Relaxed surfaces of CoMn3Ti2Ga2 (Pn-3m)

Miller indices refer to the conventional cell with roughly a = 6.0 Å. A slab's termination, or an adsorbate's site, needn't be the most stable one. Unless it was free, the lattice is the bulk crystal's, which may come from another functional.

A (100) slab (4 Co, 8 Ga, 12 Mn and 8 Ti atoms, net moment 30.1 μB), relaxed in r2SCAN with the first 16 atoms held:
32
Lattice="6.011 0 0 0 6.011 0 0 0 25.2464" pbc="T T F"
Mn 0 0 10.355
Mn 3.005 0 10.355
Mn 0 3.005 10.355
Co 3.005 3.005 10.355
Ga 1.517 1.517 11.844
Ga 4.494 4.494 11.844
Ti 4.535 1.476 11.885
Ti 1.476 4.535 11.885
Co 0 0 13.361
Mn 3.005 0 13.361
Mn 0 3.005 13.361
Mn 3.005 3.005 13.361
Ti 1.476 1.476 14.836
Ti 4.535 4.535 14.836
Ga 4.494 1.517 14.878
Ga 1.517 4.494 14.878
Mn 3.005 0 7.12
Mn 0 3.005 7.12
Mn 3.005 3.005 7.106
Co 0 0 7.489
Ti 1.482 1.482 8.79
Ga 4.47 1.54 8.846
Ga 1.54 4.47 8.846
Ti 4.529 4.529 8.79
Mn 0 0 16.426
Mn 3.005 0 16.396
Mn 0 3.005 16.396
Co 3.005 3.005 16.369
Ga 1.541 1.541 17.795
Ga 4.47 4.47 17.795
Ti 4.467 1.544 17.891
Ti 1.544 4.467 17.891

A (100) slab (4 Co, 8 Ga, 12 Mn and 8 Ti atoms, net moment 30.5 μB), relaxed in r2SCAN with the first 16 atoms held:
32
Lattice="6.011 0 0 0 6.011 0 0 0 25.2336" pbc="T T F"
Co 0 0 10.355
Mn 3.005 0 10.355
Mn 0 3.005 10.355
Mn 3.005 3.005 10.355
Ti 1.476 1.476 11.831
Ti 4.535 4.535 11.831
Ga 4.494 1.517 11.873
Ga 1.517 4.494 11.873
Mn 0 0 13.361
Mn 3.005 0 13.361
Mn 0 3.005 13.361
Co 3.005 3.005 13.361
Ga 1.517 1.517 14.849
Ga 4.494 4.494 14.849
Ti 4.535 1.476 14.891
Ti 1.476 4.535 14.891
Mn 0 0 7.146
Mn 3.005 0 7.155
Mn 0 3.005 7.155
Co 3.005 3.005 7.456
Ga 1.514 1.514 8.821
Ga 4.497 4.497 8.821
Ti 4.552 1.459 8.854
Ti 1.459 4.552 8.854
Co 0 0 16.385
Mn 3.005 0 16.422
Mn 0 3.005 16.422
Mn 3.005 3.005 16.452
Ti 1.331 1.331 17.907
Ga 4.514 1.497 17.864
Ga 1.497 4.514 17.864
Ti 4.68 4.68 17.907

A (110) slab (6 Co, 12 Ga, 18 Mn and 12 Ti atoms, net moment 43.5 μB), relaxed in r2SCAN with the first 16 atoms held:
48
Lattice="6.011 0 0 0 8.5008 0 0 0 25.3645" pbc="T T F"
Mn 0 0 11.6
Co 3.005 0 11.6
Ga 1.517 2.105 11.6
Ti 4.535 2.164 11.6
Co 0 4.25 11.6
Mn 3.005 4.25 11.6
Ti 4.535 6.337 11.6
Ga 1.517 6.396 11.6
Ga 4.494 0 13.705
Mn 0 2.125 13.726
Mn 3.005 2.125 13.726
Ti 1.476 4.25 13.687
Ga 4.494 4.25 13.746
Mn 0 6.376 13.726
Mn 3.005 6.376 13.726
Ti 1.476 0 13.764
Mn 2.913 0 7.298
Ti 4.532 2.083 7.334
Mn 0.059 4.25 7.328
Ti 4.532 6.418 7.334
Ga 1.53 2.142 7.352
Ga 1.53 6.359 7.352
Co 0.082 0 7.524
Co 2.969 4.25 7.488
Mn 5.985 2.118 9.448
Mn 5.985 6.382 9.448
Ti 1.486 0 9.499
Ga 4.48 0 9.483
Mn 3.045 2.128 9.459
Ti 1.468 4.25 9.55
Ga 4.512 4.25 9.46
Mn 3.045 6.373 9.459
Co 0.045 0 15.838
Mn 2.978 0 15.84
Mn 0.009 4.25 15.827
Co 2.992 4.25 15.797
Ga 1.509 2.146 15.868
Ti 4.527 2.102 15.859
Ga 1.509 6.355 15.868
Ti 4.527 6.399 15.859
Ti 1.418 0 17.866
Ga 4.532 0 17.897
Ti 1.541 4.25 17.868
Ga 4.443 4.25 17.854
Mn 3.017 2.091 18.06
Mn 5.965 2.161 18.074
Mn 5.965 6.339 18.074
Mn 3.017 6.41 18.06

A (210) slab (8 Co, 16 Ga, 24 Mn and 16 Ti atoms, net moment 59.4 μB), relaxed in r2SCAN with the first 25 atoms held:
64
Lattice="6.011 0 0 0 13.4409 0 0 0 26.1312" pbc="T T F"
Ti 1.476 6.036 11.425
Ga 4.494 6.055 11.369
Ti 4.535 12.732 11.377
Ga 1.517 12.788 11.395
Mn 0 1.344 12.061
Co 3.005 1.344 12.061
Mn 0 8.065 12.061
Mn 3.005 8.065 12.061
Ga 1.517 3.341 12.726
Ti 4.535 3.397 12.745
Ti 1.476 10.093 12.696
Ga 4.494 10.074 12.752
Co 0 5.376 13.405
Mn 3.005 5.376 13.405
Mn 0 12.097 13.405
Mn 3.005 12.097 13.405
Ti 1.476 0.66 14.113
Ga 4.494 0.679 14.058
Ga 1.517 7.412 14.083
Ti 4.535 7.356 14.065
Mn 0 2.688 14.749
Mn 3.005 2.688 14.749
Mn 0 9.409 14.749
Co 3.005 9.409 14.749
Ti 1.476 4.716 15.384
Ti 4.674 0.548 7.476
Ga 1.492 0.619 7.474
Mn 2.97 2.617 7.977
Co 0.044 2.542 8.199
Ti 4.532 4.639 8.646
Ga 1.533 4.648 8.685
Ti 1.363 11.284 8.732
Ga 4.524 11.384 8.743
Mn 0.04 6.697 9.317
Mn 3.005 13.343 9.344
Mn 0.011 13.364 9.401
Co 2.959 6.667 9.475
Ti 4.491 8.82 9.9
Ga 1.531 8.718 10.041
Ga 4.478 1.941 10.058
Ti 1.492 1.986 10.082
Mn 3.059 4.017 10.685
Mn 5.974 4.02 10.683
Co 0.024 10.74 10.688
Mn 2.986 10.756 10.695
Ga 4.517 4.688 15.409
Ga 1.512 11.416 15.454
Ti 4.53 11.48 15.465
Co 0.038 0.039 16.093
Mn 2.986 0.038 16.089
Mn 0.002 6.745 16.203
Mn 3.018 6.654 16.265
Ga 1.497 2.102 16.745
Ti 4.562 2.055 16.75
Ti 1.537 8.803 16.746
Ga 4.458 8.808 16.707
Co 3.013 4.038 17.323
Mn 5.999 4.198 17.611
Mn 5.97 10.797 17.588
Mn 3.021 10.858 17.592
Ti 1.431 12.991 18.046
Ga 4.514 12.963 18.111
Mn 3.011 1.692 18.846
Mn 5.965 1.605 18.913

A (111) slab (6 Co, 12 Ga, 18 Mn and 12 Ti atoms, net moment 45.4 μB), relaxed in r2SCAN with the first 16 atoms held:
48
Lattice="8.5008 0 0 4.2504 7.3619 0 0 0 24.2908" pbc="T T F"
Ti 8.501 4.908 10.82
Ti 2.164 1.249 10.883
Ti 6.337 1.249 10.883
Ti 4.25 4.863 10.883
Co 4.25 2.454 11.735
Mn 8.501 2.454 11.735
Mn 6.376 6.135 11.735
Mn 10.626 6.135 11.735
Ga 0 0 12.578
Ga 6.396 3.693 12.611
Ga 10.605 3.693 12.611
Ga 8.501 7.338 12.611
Mn 2.125 1.227 13.47
Mn 6.376 1.227 13.47
Mn 4.25 4.908 13.47
Co 8.501 4.908 13.47
Ti 6.703 3.87 7.428
Ti 10.299 3.87 7.428
Ti 8.501 6.984 7.428
Ti 0 0 7.546
Mn 2.181 1.259 8.314
Mn 6.319 1.259 8.314
Mn 4.25 4.843 8.314
Co 8.501 4.908 8.462
Ga 8.501 2.412 9.102
Ga 4.25 2.454 9.147
Ga 6.339 6.156 9.102
Ga 10.663 6.156 9.102
Co 0 0 9.949
Mn 6.389 3.688 9.888
Mn 10.613 3.688 9.888
Mn 8.501 7.347 9.888
Ti 4.25 2.454 14.157
Ti 8.501 2.435 14.384
Ti 6.359 6.145 14.384
Ti 10.643 6.145 14.384
Mn 4.25 0.04 15.323
Mn 2.159 3.661 15.323
Mn 6.341 3.661 15.323
Co 0 0 15.4
Ga 8.501 4.908 15.991
Ga 2.137 1.234 16.052
Ga 6.364 1.234 16.052
Ga 4.25 4.895 16.052
Co 4.25 2.454 16.632
Mn 8.501 2.369 16.925
Mn 6.302 6.177 16.925
Mn 10.699 6.177 16.925

A (310) slab (12 Co, 24 Ga, 36 Mn and 24 Ti atoms, net moment 91.1 μB), relaxed in r2SCAN with the first 40 atoms held:
96
Lattice="6.011 0 0 0 19.0083 0 0 0 28.0241" pbc="T T F"
Mn 0 2.851 12.102
Mn 3.005 2.851 12.102
Ga 1.517 7.585 12.093
Ti 4.535 7.638 12.119
Mn 0 12.355 12.102
Mn 3.005 12.355 12.102
Ga 1.517 17.126 12.111
Ti 4.535 17.073 12.085
Ga 4.494 4.761 13.034
Ti 1.476 14.273 13.018
Mn 0 0 13.052
Co 3.005 0 13.052
Ti 1.476 4.735 13.087
Co 0 9.504 13.052
Mn 3.005 9.504 13.052
Ga 4.494 14.247 13.071
Ga 1.517 1.883 13.994
Ti 4.535 1.935 14.02
Mn 0 6.653 14.003
Mn 3.005 6.653 14.003
Ga 1.517 11.423 14.012
Ti 4.535 11.371 13.986
Mn 0 16.157 14.003
Mn 3.005 16.157 14.003
Ti 1.476 8.571 14.919
Ga 4.494 18.067 14.935
Co 0 3.802 14.953
Mn 3.005 3.802 14.953
Ga 4.494 8.545 14.972
Mn 0 13.306 14.953
Co 3.005 13.306 14.953
Ti 1.476 18.041 14.988
Mn 0 0.95 15.904
Mn 3.005 0.95 15.904
Ga 1.517 5.721 15.913
Ti 4.535 5.668 15.887
Mn 0 10.455 15.904
Mn 3.005 10.455 15.904
Ga 1.517 15.188 15.895
Ti 4.535 15.241 15.921
Mn 0.076 16.919 7.241
Co 3.012 16.95 7.534
Mn 0.001 14.127 8.121
Mn 3.005 14.171 8.135
Ga 1.523 18.89 8.288
Ti 4.596 18.996 8.326
Mn 0.008 11.302 9.066
Mn 2.903 1.891 9.159
Ti 1.429 16.061 9.326
Ga 4.527 16.092 9.271
Co 0.088 1.783 9.385
Co 3.008 11.416 9.351
Mn 0.01 8.477 10.02
Mn 2.995 8.461 10.029
Ti 4.532 3.727 10.162
Ga 1.527 3.801 10.206
Ga 1.516 13.253 10.18
Ti 4.55 13.309 10.189
Mn 3.049 18.031 10.187
Mn 5.982 18.048 10.204
Mn 0.016 5.725 11.056
Ga 4.496 10.444 11.122
Ti 1.485 0.924 11.167
Ga 4.475 0.948 11.155
Co 2.997 5.705 11.181
Ti 1.458 10.401 11.172
Mn 3.008 15.18 11.168
Co 6.01 15.173 11.171
Ga 4.52 2.834 16.821
Co 2.986 7.662 16.821
Ti 1.496 12.383 16.829
Ga 4.487 12.399 16.818
Ti 1.415 2.8 16.861
Mn 0.009 7.642 16.851
Co 0.005 17.123 16.863
Mn 3.013 17.12 16.89
Ga 1.503 9.571 17.827
Ti 4.505 9.575 17.822
Mn 0.001 14.308 17.799
Mn 3.027 14.334 17.839
Ga 1.515 18.991 17.763
Mn 3.027 4.731 17.888
Mn 5.964 4.791 17.924
Ti 4.671 18.882 17.853
Ti 1.552 6.799 18.672
Ga 4.444 6.831 18.702
Co 0.007 11.542 18.704
Ga 4.519 16.195 18.734
Ti 1.325 16.326 18.727
Mn 2.988 11.542 18.765
Ti 4.694 13.336 19.737
Ga 1.509 13.479 19.656
Mn 0.002 8.695 19.861
Mn 2.948 8.775 19.912
Ga 4.539 10.712 20.593
Ti 1.334 10.979 20.589
